Relaxed crystal structures

Sr2GaAsO6 (Fm-3m), relaxed in r2SCAN:
{"group": "Fm-3m", "cell": {"a": 7.642}, "sites": [["Sr", "8c", 0.25, 0.25, 0.25], ["Ga", "4a", 0, 0, 0], ["As", "4b", 0.5, 0.5, 0.5], ["O", "24e", 0.2589, 0, 0]]}

Sr2BiGaO6 (I4/m), relaxed in r2SCAN:
{"group": "I4/m", "cell": {"a": 5.623, "c": 8.225}, "sites": [["Sr", "4d", 0, 0.5, 0.25], ["Ga", "2a", 0, 0, 0], ["Bi", "2b", 0, 0, 0.5], ["O", "4e", 0, 0, 0.2456], ["O", "8h", 0.1904, 0.2941, 0]]}
